Relaxed point defects in InCdNaBr2I2 (Pnma)

Each is one defect in a periodic cell, named by the atoms that it adds and removes. Nearby atoms may have rearranged, and its site needn't be the most stable one. Unless it was free, the lattice is the bulk crystal's, which may come from another functional.

Br in place of one In atom (Br25Cd12I24In11Na12, charge -1, atomic moments summing to 0.7 μB), relaxed in r2SCAN:
84
Lattice="0 -12.8089 0 -13.2577 0 0 0 0 -16.5703" pbc="T T T"
I -4.955 -11.743 -16.064
I -4.926 -7.469 -16.086
I -4.922 -3.206 -16.089
Br -0.953 -11.744 -15.174
Na -12.081 -9.606 -15.058
Br -0.933 -7.464 -15.13
Na -12.08 -5.337 -15.06
Br -0.933 -3.213 -15.128
Na -12.081 -1.07 -15.058
Cd -7.78 -11.744 -14.904
Cd -7.757 -7.441 -14.935
Cd -7.756 -3.238 -14.935
Br -10.33 -11.744 -13.951
Br -10.308 -7.453 -13.96
Br -10.308 -3.223 -13.961
In -2.842 -9.605 -13.763
In -2.842 -1.071 -13.761
In -2.886 -5.339 -13.71
I -6.828 -9.605 -13.073
I -6.825 -5.34 -13.074
I -6.829 -1.074 -13.074
I -0.132 -9.586 -11.804
I -0.141 -5.338 -11.765
I -0.131 -1.09 -11.802
In -9.528 -5.337 -11.172
In -9.506 -9.617 -11.128
In -9.507 -1.057 -11.128
Br -3.66 -11.743 -11.036
Br -3.68 -7.451 -11.022
Br -3.681 -3.228 -11.023
Cd -1.105 -11.743 -10.022
Na -5.492 -9.605 -9.971
Cd -1.144 -7.445 -9.954
Cd -1.144 -3.232 -9.952
Na -5.493 -1.073 -9.975
Br -7.666 -7.469 -9.842
Br -7.666 -3.208 -9.842
Br -7.622 -11.744 -9.74
Na -5.489 -5.337 -9.739
I -11.495 -11.742 -8.674
I -11.495 -7.452 -8.654
I -11.493 -3.219 -8.651
I -1.744 -9.602 -8.025
I -1.742 -1.079 -8.02
I -1.806 -5.338 -7.917
Br -5.88 -9.504 -7.103
Br -5.882 -1.177 -7.105
Na -7.822 -7.347 -6.867
Br -5.815 -5.338 -6.942
Na -7.828 -3.335 -6.868
Na -7.704 -11.743 -6.716
Cd -12.09 -9.586 -6.642
Cd -12.281 -5.337 -6.631
Cd -12.089 -1.087 -6.642
Br -9.546 -9.574 -5.631
Br -9.73 -5.339 -5.59
Br -9.546 -1.101 -5.633
Br -3.371 -11.747 -5.275
In -3.801 -9.017 -5.275
In -3.809 -1.659 -5.277
I -12.953 -11.742 -4.822
I -13.192 -7.506 -4.818
I -13.193 -3.168 -4.822
I -6.27 -7.515 -3.51
I -6.259 -3.162 -3.513
I -6.579 -11.743 -3.334
In -10.289 -11.744 -2.88
In -10.394 -7.491 -2.932
In -10.399 -3.19 -2.926
Br -2.828 -5.34 -2.41
Br -2.92 -9.576 -2.219
Br -2.918 -1.105 -2.222
Cd -5.393 -5.341 -1.664
Cd -5.573 -9.625 -1.554
Cd -5.569 -1.052 -1.555
Na -1.08 -11.742 -1.539
Na -1.088 -7.442 -1.457
Na -1.087 -3.24 -1.453
Br -12.254 -9.598 -1.42
Br -12.204 -5.34 -1.421
Br -12.254 -1.08 -1.419
I -8.327 -5.339 -0.495
I -8.424 -9.581 -0.367
I -8.416 -1.098 -0.371

Br in place of one In atom (Br25Cd12I24In11Na12, charge -3, atomic moments summing to 0.5 μB), relaxed in r2SCAN:
84
Lattice="0 -12.8089 0 -13.2577 0 0 0 0 -16.5703" pbc="T T T"
I -4.954 -7.455 -16.076
I -4.952 -3.219 -16.074
I -4.981 -11.74 -16.038
Br -0.967 -11.744 -15.196
Na -12.085 -9.607 -15.056
Br -0.95 -7.452 -15.148
Na -12.083 -5.337 -15.058
Br -0.951 -3.226 -15.149
Na -12.085 -1.067 -15.056
Cd -7.791 -11.743 -14.883
Cd -7.784 -7.442 -14.913
Cd -7.785 -3.232 -14.913
Br -10.349 -11.741 -13.916
Br -10.347 -7.462 -13.928
Br -10.349 -3.213 -13.928
In -2.874 -9.6 -13.803
In -2.872 -1.073 -13.806
In -2.93 -5.336 -13.734
I -6.841 -9.596 -13.056
I -6.84 -5.338 -13.052
I -6.842 -1.079 -13.054
I -0.129 -9.586 -11.871
I -0.129 -1.102 -11.869
I -0.175 -5.342 -11.796
Br -3.66 -11.746 -11.128
In -9.565 -9.602 -11.061
Br -3.682 -7.453 -11.074
In -9.584 -5.332 -11.096
Br -3.683 -3.23 -11.074
In -9.565 -1.063 -11.058
Cd -1.077 -11.747 -10.072
Na -5.489 -9.606 -9.956
Na -5.49 -1.069 -9.957
Cd -1.134 -7.448 -9.95
Cd -1.135 -3.236 -9.949
Br -7.643 -11.74 -9.787
Br -7.675 -7.443 -9.832
Na -5.486 -5.337 -9.776
Br -7.676 -3.228 -9.831
I -11.448 -11.743 -8.736
I -11.472 -7.443 -8.7
I -11.473 -3.233 -8.694
I -1.771 -9.626 -8.132
I -1.773 -1.058 -8.127
I -1.85 -5.341 -7.966
Br -5.887 -9.515 -7.149
Br -5.887 -1.166 -7.15
Br -5.782 -5.343 -6.969
Na -7.753 -7.377 -6.817
Na -7.746 -3.308 -6.814
Na -7.608 -11.745 -6.708
Cd -12.053 -9.605 -6.615
Cd -12.22 -5.334 -6.617
Cd -12.055 -1.058 -6.616
Br -9.629 -5.344 -5.551
Br -9.478 -9.599 -5.542
Br -9.48 -1.096 -5.545
Br -3.37 -11.745 -5.355
In -3.626 -8.853 -5.343
In -3.626 -1.827 -5.341
I -13.168 -7.482 -4.785
I -13.168 -3.184 -4.786
I -12.98 -11.737 -4.741
I -6.433 -7.494 -3.43
I -6.436 -3.193 -3.433
I -6.553 -11.745 -3.336
In -10.277 -11.741 -2.94
In -10.38 -7.485 -2.946
In -10.378 -3.186 -2.945
Br -2.846 -5.342 -2.414
Br -2.894 -9.586 -2.125
Br -2.894 -1.094 -2.127
Cd -5.424 -5.34 -1.707
Na -1.061 -11.742 -1.574
Cd -5.551 -9.617 -1.596
Cd -5.551 -1.066 -1.598
Na -1.075 -7.435 -1.48
Na -1.075 -3.246 -1.481
Br -12.245 -9.587 -1.389
Br -12.227 -5.338 -1.396
Br -12.246 -1.088 -1.39
I -8.428 -5.34 -0.392
I -8.454 -9.592 -0.325
I -8.456 -1.084 -0.329

I in place of one Na atom (Br24Cd12I25In12Na11, charge +2), relaxed in r2SCAN:
84
Lattice="0 -12.8089 0 -13.2577 0 0 0 0 -16.5703" pbc="T T T"
I -4.912 -3.244 -16.411
I -4.776 -11.804 -16.25
I -4.781 -7.467 -16.246
Br -0.868 -11.683 -15.153
Br -0.859 -7.495 -15.191
Br -0.998 -3.17 -15.123
Na -12.017 -9.603 -15.032
Na -12.117 -5.312 -15.003
Na -12.117 -1.053 -15.013
Cd -7.805 -3.23 -14.856
Cd -7.692 -11.724 -14.835
Cd -7.693 -7.531 -14.816
Br -10.228 -11.716 -13.756
Br -10.237 -7.529 -13.78
Br -10.318 -3.151 -13.794
In -2.752 -9.565 -13.744
In -2.779 -5.356 -13.698
In -2.769 -1.023 -13.728
I -6.694 -5.344 -13.137
I -6.69 -1.109 -13.148
I -6.657 -9.63 -13.031
I -0.055 -9.553 -11.789
I -13.244 -5.328 -11.792
I -0.018 -1.034 -11.814
In -9.617 -9.463 -11.329
In -9.589 -1.15 -11.297
Br -3.487 -3.241 -11.128
Br -3.568 -11.679 -11.015
Br -3.535 -7.422 -11.024
In -9.284 -5.344 -10.948
Na -5.21 -1.174 -10.088
Cd -1.056 -11.703 -9.986
Cd -1.001 -7.412 -9.962
Cd -0.964 -3.19 -10.019
Br -7.174 -11.718 -9.855
Na -5.265 -5.312 -9.927
Na -5.203 -9.43 -9.687
Br -7.31 -3.235 -9.723
Br -7.39 -7.345 -9.597
I -11.629 -11.623 -8.659
I -11.431 -7.479 -8.606
I -11.363 -3.115 -8.645
I -1.797 -9.526 -7.951
I -1.673 -5.279 -7.978
I -1.758 -1.067 -8.042
I -8.26 -12.669 -7.587
Na -7.92 -3.248 -6.932
Br -5.672 -9.505 -6.823
Na -8.026 -7.765 -6.791
Cd -12.119 -5.288 -6.672
Cd -12.302 -0.999 -6.718
Cd -12.28 -9.547 -6.551
Br -5.389 -5.164 -6.501
Br -5.137 -1.571 -6.476
Br -9.544 -5.389 -5.721
In -3.652 -7.671 -5.494
Br -9.659 -1.071 -5.516
In -3.774 -11.573 -5.422
Br -9.814 -9.571 -5.325
I -13.162 -3.156 -4.895
I -13.21 -11.748 -4.788
I -13.179 -7.362 -4.781
In -4.561 -3.347 -4.711
I -6.528 -11.749 -3.49
I -6.501 -7.509 -3.441
I -7.011 -3.255 -3.37
Br -3.271 -5.063 -3.19
In -10.32 -7.401 -3.065
Br -3.342 -1.427 -3.137
In -10.367 -11.691 -2.915
In -10.773 -3.194 -2.675
Br -2.921 -9.627 -2.633
Cd -5.498 -9.655 -1.643
Cd -5.789 -0.986 -1.58
Na -0.994 -11.558 -1.468
Na -0.983 -7.625 -1.52
Cd -5.866 -5.473 -1.504
Na -1.354 -3.149 -1.457
Br -12.124 -9.585 -1.428
Br -12.548 -5.215 -1.393
Br -12.513 -1.099 -1.392
I -8.306 -9.619 -0.292
I -8.511 -1.054 -0.269
I -8.571 -5.385 -0.228

I in place of one Na atom (Br24Cd12I25In12Na11, charge -2), relaxed in r2SCAN:
84
Lattice="0 -12.8089 0 -13.2577 0 0 0 0 -16.5703" pbc="T T T"
I -4.86 -11.783 -16.099
I -4.902 -7.537 -16.135
I -4.88 -3.247 -16.132
Br -0.932 -11.832 -15.178
Na -12.111 -9.671 -15.06
Br -0.994 -3.165 -15.054
Na -12.066 -1.123 -15.109
Cd -7.749 -11.813 -14.962
Br -1.02 -7.567 -15.04
Cd -7.777 -7.534 -14.952
Na -12.189 -5.406 -14.958
Cd -7.778 -3.289 -15.018
Br -10.35 -3.299 -14.075
Br -10.333 -7.534 -13.979
Br -10.297 -11.799 -13.933
In -2.836 -1.084 -13.737
In -2.868 -9.718 -13.633
In -2.935 -5.396 -13.618
I -6.798 -1.225 -13.214
I -6.795 -9.66 -13.139
I -6.811 -5.415 -13.12
I -0.053 -9.702 -11.798
I -0.078 -5.353 -11.773
I -0.112 -1.116 -11.758
In -9.505 -1.337 -11.252
In -9.523 -9.77 -11.199
Br -3.497 -7.542 -11.221
In -9.434 -5.385 -11.101
Br -3.661 -3.303 -10.949
Br -3.622 -11.772 -10.789
Br -7.69 -12.027 -10.336
Cd -1.019 -7.541 -9.98
Cd -1.102 -3.226 -9.954
Cd -0.967 -11.818 -9.904
Na -5.486 -1.175 -9.874
Br -7.653 -7.471 -9.816
Br -7.568 -3.281 -9.77
Na -5.731 -9.822 -9.701
Na -5.249 -5.718 -9.489
I -11.348 -11.834 -8.554
I -11.452 -7.489 -8.592
I -11.486 -3.26 -8.56
I -1.564 -9.688 -7.967
I -1.779 -5.378 -8.024
I -1.711 -1.125 -7.905
Br -4.682 -8.095 -7.622
I -7.252 -10.668 -7.018
Br -5.53 -1.252 -6.944
Na -7.556 -7.569 -6.788
Br -5.979 -4.972 -6.766
Na -7.987 -2.938 -6.845
Cd -12.227 -9.666 -6.561
Cd -12.138 -5.401 -6.522
Cd -12.198 -1.11 -6.537
In -4.497 -11.266 -5.973
Br -9.615 -5.358 -5.572
In -3.864 -3.116 -5.466
Br -9.751 -1.163 -5.351
In -3.687 -6.628 -5.339
Br -10.014 -9.373 -5.097
I -0.014 -11.804 -4.771
I -0.087 -7.435 -4.771
I -13.217 -3.285 -4.759
I -6.424 -7.543 -3.502
I -6.465 -11.822 -3.356
I -6.461 -3.228 -3.409
In -10.381 -11.721 -2.958
In -10.446 -3.233 -2.882
In -10.518 -7.4 -2.832
Br -2.905 -1.112 -2.567
Br -2.901 -9.602 -2.519
Br -2.915 -5.328 -2.269
Cd -5.444 -9.669 -1.654
Na -1.145 -11.767 -1.567
Cd -5.526 -5.397 -1.618
Cd -5.43 -1.105 -1.602
Br -12.307 -9.604 -1.393
Na -1.163 -7.507 -1.403
Na -1.156 -3.172 -1.405
Br -12.303 -1.115 -1.426
Br -12.4 -5.32 -1.25
I -8.395 -9.647 -0.414
I -8.376 -5.404 -0.443
I -8.429 -1.098 -0.421

I in place of one Na atom (Br24Cd12I25In12Na11, charge +1, atomic moments summing to 0.7 μB), relaxed in r2SCAN:
84
Lattice="0 -12.8089 0 -13.2577 0 0 0 0 -16.5703" pbc="T T T"
I -4.899 -3.22 -16.261
I -4.836 -11.788 -16.225
I -4.853 -7.522 -16.195
Br -0.901 -11.687 -15.186
Br -0.892 -7.459 -15.221
Na -12.037 -9.584 -15.108
Br -0.971 -3.164 -15.122
Na -12.099 -5.303 -15.004
Na -12.094 -1.044 -15.026
Cd -7.702 -11.761 -14.881
Cd -7.685 -7.513 -14.866
Cd -7.737 -3.232 -14.896
Br -10.246 -11.727 -13.819
In -2.763 -9.563 -13.781
Br -10.239 -7.516 -13.83
Br -10.271 -3.156 -13.838
In -2.804 -5.343 -13.713
In -2.799 -1.029 -13.727
I -6.712 -5.356 -13.104
I -6.72 -1.099 -13.108
I -6.712 -9.65 -13.041
I -0.079 -9.539 -11.808
I -0.023 -5.316 -11.787
I -0.05 -1.02 -11.81
In -9.601 -9.468 -11.336
In -9.53 -1.174 -11.283
Br -3.545 -3.229 -11.082
Br -3.61 -11.696 -10.988
Br -3.57 -7.405 -11.001
In -9.304 -5.343 -10.986
Cd -1.088 -11.673 -9.993
Cd -1.035 -7.409 -9.953
Cd -1.007 -3.173 -10.018
Br -7.224 -11.749 -9.813
Na -5.314 -5.33 -9.792
Na -5.194 -1.193 -9.824
Na -5.225 -9.443 -9.688
Br -7.39 -3.233 -9.706
Br -7.469 -7.41 -9.628
I -11.661 -11.616 -8.682
I -11.477 -7.436 -8.632
I -11.417 -3.102 -8.631
I -1.715 -5.249 -7.963
I -1.783 -1.046 -8.029
I -1.805 -9.508 -7.944
I -8.339 -12.687 -7.554
Br -5.648 -9.538 -6.825
Na -7.79 -3.27 -6.83
Na -7.875 -7.632 -6.717
Cd -12.152 -5.269 -6.651
Br -5.553 -5.334 -6.714
Cd -12.337 -0.994 -6.704
Cd -12.256 -9.522 -6.576
Br -5.243 -1.538 -6.634
Br -9.588 -5.338 -5.679
In -3.737 -7.635 -5.459
Br -9.701 -1.081 -5.484
In -3.821 -11.683 -5.406
Br -9.798 -9.509 -5.387
In -4.144 -3.439 -5.012
I -13.203 -3.144 -4.855
I -13.201 -11.718 -4.809
I -13.193 -7.353 -4.797
I -6.546 -11.788 -3.502
I -6.522 -7.527 -3.443
I -6.682 -3.299 -3.444
In -10.355 -7.403 -3.033
In -10.415 -11.621 -2.869
Br -3.165 -1.27 -2.915
Br -2.98 -9.637 -2.651
Br -3.11 -5.278 -2.744
In -10.656 -3.169 -2.718
Cd -5.549 -9.682 -1.671
Na -1.134 -7.47 -1.577
Cd -5.641 -5.438 -1.563
Cd -5.638 -1.052 -1.648
Na -1.128 -11.651 -1.529
Br -12.272 -9.558 -1.473
Na -1.294 -3.157 -1.461
Br -12.414 -5.2 -1.385
Br -12.428 -1.07 -1.398
I -8.375 -9.638 -0.317
I -8.456 -5.375 -0.302
I -8.443 -1.083 -0.331

I in place of one Na atom (Br24Cd12I25In12Na11, charge -1, atomic moments summing to 0.7 μB), loosely relaxed in r2SCAN:
84
Lattice="0 -12.8089 0 -13.2577 0 0 0 0 -16.5703" pbc="T T T"
I -4.881 -7.545 -16.172
I -4.888 -3.277 -16.156
I -4.851 -11.804 -16.107
Br -0.886 -11.816 -15.179
Br -0.926 -3.233 -15.102
Na -12.012 -1.126 -15.089
Cd -7.723 -11.815 -14.964
Na -12.067 -9.66 -15.003
Br -0.971 -7.56 -15.009
Cd -7.77 -7.525 -14.963
Na -12.118 -5.424 -14.951
Cd -7.767 -3.298 -14.999
Br -10.313 -3.3 -13.994
Br -10.261 -11.791 -13.931
Br -10.298 -7.53 -13.926
In -2.821 -9.744 -13.664
In -2.891 -5.394 -13.664
In -2.792 -1.112 -13.722
I -6.76 -9.63 -13.175
I -6.764 -1.189 -13.196
I -6.781 -5.409 -13.139
I -0.005 -9.687 -11.761
I -0.042 -1.146 -11.756
I -0.067 -5.411 -11.73
Br -3.543 -7.543 -11.176
In -9.444 -5.334 -11.163
In -9.391 -1.149 -11.193
In -9.413 -9.745 -11.122
Br -3.617 -3.304 -10.972
Br -3.509 -11.795 -10.896
Br -7.421 -11.916 -10.248
Na -5.501 -9.619 -10.026
Cd -1.06 -7.587 -9.96
Cd -1.06 -3.245 -9.963
Cd -0.912 -11.826 -9.909
Br -7.627 -7.439 -9.872
Na -5.377 -1.164 -9.906
Br -7.541 -3.228 -9.813
Na -5.329 -5.549 -9.638
I -11.333 -11.84 -8.525
I -11.403 -7.538 -8.47
I -11.434 -3.274 -8.544
I -1.766 -5.403 -8.014
I -1.569 -9.706 -7.943
I -1.677 -1.14 -7.916
Br -4.828 -8.25 -7.567
Br -5.564 -1.183 -6.975
I -7.697 -10.621 -6.884
Na -7.628 -7.495 -6.869
Na -7.958 -2.878 -6.888
Br -5.994 -4.981 -6.846
Cd -12.158 -9.688 -6.534
Cd -12.171 -5.38 -6.539
Cd -12.192 -1.136 -6.541
In -4.776 -11.12 -6.038
In -3.872 -3.047 -5.477
In -3.785 -6.621 -5.396
Br -9.703 -5.398 -5.394
Br -9.756 -1.206 -5.308
I -13.195 -11.797 -4.764
Br -9.981 -9.227 -4.818
I -0.167 -7.451 -4.734
I -13.229 -3.29 -4.75
I -6.425 -7.559 -3.524
I -6.482 -3.252 -3.433
I -6.536 -11.852 -3.328
In -10.339 -11.862 -2.856
In -10.964 -7.484 -2.889
In -10.364 -3.243 -2.942
Br -2.934 -1.144 -2.624
Br -2.925 -9.674 -2.544
Br -2.931 -5.333 -2.33
Cd -5.467 -9.692 -1.654
Na -1.184 -11.833 -1.559
Cd -5.547 -5.421 -1.639
Cd -5.446 -1.137 -1.61
Br -12.324 -9.533 -1.386
Na -1.178 -3.193 -1.441
Br -12.325 -1.125 -1.414
Na -1.368 -7.551 -1.299
Br -12.396 -5.473 -1.31
I -8.407 -5.448 -0.462
I -8.4 -9.65 -0.414
I -8.439 -1.13 -0.407

I in place of one Cd atom (Br24Cd11I25In12Na12, charge +1), loosely relaxed in r2SCAN:
84
Lattice="0 -12.8089 0 -13.2577 0 0 0 0 -16.5703" pbc="T T T"
I -4.912 -3.073 -16.385
I -4.754 -7.496 -16.282
I -8.066 -11.967 -15.745
Br -0.934 -7.508 -15.146
Br -0.913 -11.703 -15.004
Na -12.064 -9.661 -14.961
Cd -7.56 -7.616 -14.808
Cd -8.096 -3.626 -14.765
Br -1.14 -3.268 -14.841
Na -12.234 -5.485 -14.696
Na -12.188 -0.967 -14.601
Br -10.195 -7.56 -14.019
Br -10.583 -3.283 -13.947
I -7.213 -1.147 -13.731
In -2.909 -9.607 -13.646
In -2.945 -1.001 -13.6
In -2.892 -5.466 -13.523
Br -10.658 -11.718 -13.168
I -6.6 -9.61 -13.07
I -6.662 -5.371 -13.027
I -0.186 -9.527 -11.684
I -0.109 -5.325 -11.619
I -0.216 -1.087 -11.624
In -9.448 -9.539 -11.378
In -9.637 -0.953 -11.155
In -9.311 -5.323 -10.892
Br -3.668 -3.187 -10.911
Br -3.646 -11.714 -10.828
Br -3.649 -7.424 -10.77
Br -7.549 -11.818 -9.872
Cd -1.083 -11.674 -9.894
Na -5.553 -9.546 -9.91
Cd -1.094 -7.449 -9.847
Cd -1.161 -3.207 -9.839
Na -5.443 -1.062 -9.799
Na -5.397 -5.284 -9.741
Br -7.478 -3.203 -9.696
Br -7.504 -7.322 -9.589
I -11.409 -11.627 -8.757
I -11.39 -7.51 -8.65
I -11.391 -3.182 -8.535
I -1.672 -9.584 -7.801
I -1.596 -5.304 -7.786
I -1.609 -1.04 -7.787
Na -7.66 -11.735 -6.962
Br -5.634 -9.587 -6.942
Br -5.582 -5.301 -6.871
Br -5.56 -1.081 -6.911
Na -7.713 -3.192 -6.765
Cd -11.954 -0.879 -6.755
Na -7.683 -7.404 -6.717
Cd -11.867 -5.425 -6.673
Cd -12.111 -9.575 -6.617
Br -9.453 -0.916 -5.697
In -3.698 -11.724 -5.601
Br -9.522 -9.569 -5.6
In -3.648 -3.225 -5.552
In -3.714 -7.441 -5.55
Br -9.448 -5.322 -5.507
I -12.988 -11.733 -4.797
I -13.021 -7.391 -4.769
I -12.948 -3.144 -4.661
I -6.211 -3.255 -3.606
I -6.471 -11.806 -3.522
I -6.408 -7.481 -3.504
In -10.027 -11.687 -3.215
Br -2.721 -1.075 -3.054
Br -2.851 -9.511 -2.984
In -10.305 -7.627 -2.965
Br -2.797 -5.367 -2.638
In -11.613 -2.982 -2.263
Cd -5.137 -1.04 -1.938
Cd -5.305 -9.631 -1.793
Cd -5.375 -5.349 -1.708
I -9.219 -2.006 -1.713
Na -1.24 -7.579 -1.465
Na -1.348 -11.502 -1.438
Br -12.303 -9.545 -1.38
Br -12.25 -5.227 -1.167
Na -1.967 -3.145 -1.015
Br -12.957 -1.178 -0.962
I -8.352 -9.542 -0.675
I -8.261 -5.516 -0.319
I -4.35 -11.726 -0.009

I in place of one Cd atom (Br24Cd11I25In12Na12, charge +3), loosely relaxed in r2SCAN:
84
Lattice="0 -12.8089 0 -13.2577 0 0 0 0 -16.5703" pbc="T T T"
I -4.341 -11.726 -16.553
I -5.152 -7.608 -16.37
I -4.647 -3.21 -16.328
I -8.055 -11.546 -15.313
Br -0.723 -3.243 -15.241
Br -0.55 -11.805 -15.057
Na -12.205 -9.383 -15.085
Br -1.193 -7.524 -15.141
Cd -7.962 -7.225 -15.077
Na -12.345 -5.541 -15.053
Na -11.873 -1.192 -14.997
Cd -7.257 -3.155 -14.863
Br -10.434 -7.331 -13.939
In -2.519 -1.051 -13.917
In -2.865 -9.785 -13.61
In -2.897 -5.281 -13.519
I -7.209 -9.504 -13.384
Br -9.687 -2.809 -13.439
I -6.642 -5.407 -13.085
I -6.059 -1.092 -13.084
Br -10.343 -12.26 -12.325
I -0.046 -9.659 -11.7
I -0.044 -5.388 -11.708
I -0.213 -1.197 -11.653
In -8.418 -0.967 -11.658
In -9.506 -5.468 -11.211
Br -3.552 -7.568 -11.096
Br -3.594 -11.711 -10.894
In -9.647 -9.519 -10.867
Br -3.654 -3.364 -10.828
Br -7.498 -11.868 -9.885
Cd -1.044 -11.798 -9.896
Cd -1.036 -7.516 -9.945
Na -5.288 -5.543 -9.858
Br -7.872 -2.812 -9.914
Na -5.336 -9.606 -9.787
Br -7.452 -7.493 -9.771
Cd -1.105 -3.282 -9.839
Na -5.087 -1.108 -9.681
I -11.492 -3.162 -8.586
I -11.406 -11.687 -8.463
I -11.399 -7.503 -8.418
I -1.795 -9.616 -7.914
I -1.703 -5.432 -7.894
I -1.77 -1.077 -7.848
Br -5.828 -5.194 -7.07
Br -5.89 -9.625 -6.918
Br -5.715 -1.142 -6.885
Na -7.712 -11.904 -6.778
Na -7.8 -7.331 -6.818
Cd -12.082 -5.253 -6.616
Na -7.848 -3.164 -6.569
Cd -12.208 -1.08 -6.558
Cd -12.351 -9.663 -6.548
In -3.906 -7.436 -5.558
In -3.799 -11.752 -5.523
In -3.773 -3.279 -5.54
Br -9.631 -1.023 -5.484
Br -9.626 -5.317 -5.427
Br -9.974 -9.252 -4.919
I -13.199 -11.787 -4.736
I -0.035 -7.425 -4.723
I -13.121 -3.249 -4.744
I -6.479 -7.363 -3.621
I -6.489 -3.111 -3.466
I -6.627 -11.674 -3.441
Br -2.945 -9.547 -3.097
In -10.261 -3.226 -3.028
Br -2.916 -1.151 -3.025
In -10.422 -12.024 -2.772
In -11.202 -7.998 -2.804
Br -2.943 -5.331 -2.703
Cd -5.343 -9.596 -1.932
Cd -5.51 -5.318 -1.76
Cd -5.332 -0.982 -1.776
Na -1.236 -3.157 -1.61
Na -1.401 -11.995 -1.453
Br -12.769 -9.678 -1.46
Br -12.032 -5.804 -1.53
Na -1.629 -7.528 -1.421
Br -12.328 -1.159 -1.369
I -9.136 -8.806 -1.104
I -8.348 -1.111 -0.402
I -8.374 -4.991 -0.297

I in place of one Cd atom (Br24Cd11I25In12Na12, charge -1), relaxed in r2SCAN:
84
Lattice="0 -12.8089 0 -13.2577 0 0 0 0 -16.5703" pbc="T T T"
I -4.375 -11.675 -16.557
I -4.843 -7.478 -16.31
I -4.739 -3.183 -16.251
Cd -7.899 -7.547 -15.154
Br -0.988 -7.501 -15.17
I -7.829 -11.883 -15.103
Br -0.894 -11.721 -15.065
Br -0.941 -3.198 -15.06
Na -12.07 -9.683 -14.999
Na -12.106 -5.314 -15
Cd -7.631 -3.309 -14.787
Na -12.1 -1.036 -14.841
Br -10.39 -7.506 -14.067
Br -10.244 -3.195 -13.969
In -2.846 -9.641 -13.838
In -2.839 -5.344 -13.692
In -2.975 -1.069 -13.613
I -6.998 -9.736 -13.296
I -6.789 -5.655 -13.168
Br -10.798 -11.723 -13.12
I -6.498 -1.61 -12.809
I -0.274 -9.561 -11.705
I -0.13 -5.38 -11.749
I -0.226 -1.115 -11.682
In -9.406 -1.151 -11.296
In -9.747 -9.723 -11.189
In -9.357 -5.468 -10.995
Br -3.715 -11.808 -10.896
Br -3.741 -7.499 -10.929
Br -3.627 -3.29 -10.854
Cd -1.159 -11.752 -9.908
Cd -1.208 -7.457 -9.915
Cd -1.093 -3.239 -9.881
Br -7.629 -11.768 -9.766
Na -5.5 -9.67 -9.801
Na -5.547 -1.178 -9.788
Br -7.523 -7.5 -9.658
Na -5.448 -5.392 -9.747
Br -7.616 -3.415 -9.538
I -11.506 -11.727 -8.671
I -11.503 -7.466 -8.612
I -11.507 -3.209 -8.641
I -1.775 -9.618 -7.874
I -1.757 -5.348 -7.873
I -1.747 -1.06 -7.835
Br -5.685 -9.621 -6.881
Br -5.626 -5.295 -6.853
Br -5.681 -1.058 -6.893
Na -7.816 -11.738 -6.8
Na -7.754 -7.432 -6.752
Na -7.758 -3.196 -6.666
Cd -12.122 -9.599 -6.611
Cd -12.114 -5.329 -6.614
Cd -12.133 -1.057 -6.62
Br -9.586 -9.569 -5.57
Br -9.56 -5.303 -5.647
Br -9.59 -1.045 -5.637
In -3.776 -11.708 -5.492
In -3.688 -7.441 -5.479
In -3.734 -3.188 -5.482
I -13.087 -11.725 -4.791
I -13.148 -7.45 -4.822
I -13.084 -3.198 -4.779
I -6.37 -7.34 -3.632
I -6.47 -11.742 -3.539
I -6.413 -3.13 -3.482
In -10.336 -7.282 -2.951
Br -2.932 -9.477 -2.917
Br -2.805 -1.12 -2.878
In -10.431 -11.637 -2.764
Br -2.88 -5.293 -2.721
In -10.503 -3.095 -2.74
Cd -5.484 -9.563 -1.793
Cd -5.422 -5.302 -1.697
Cd -5.289 -1.008 -1.732
Na -1.141 -7.439 -1.563
Na -1.287 -11.678 -1.457
Br -12.324 -9.592 -1.406
Br -12.315 -5.239 -1.352
Na -1.186 -3.159 -1.434
Br -12.302 -1.025 -1.283
I -8.411 -9.204 -0.906
I -8.316 -5.192 -0.429
I -8.29 -1.179 -0.44
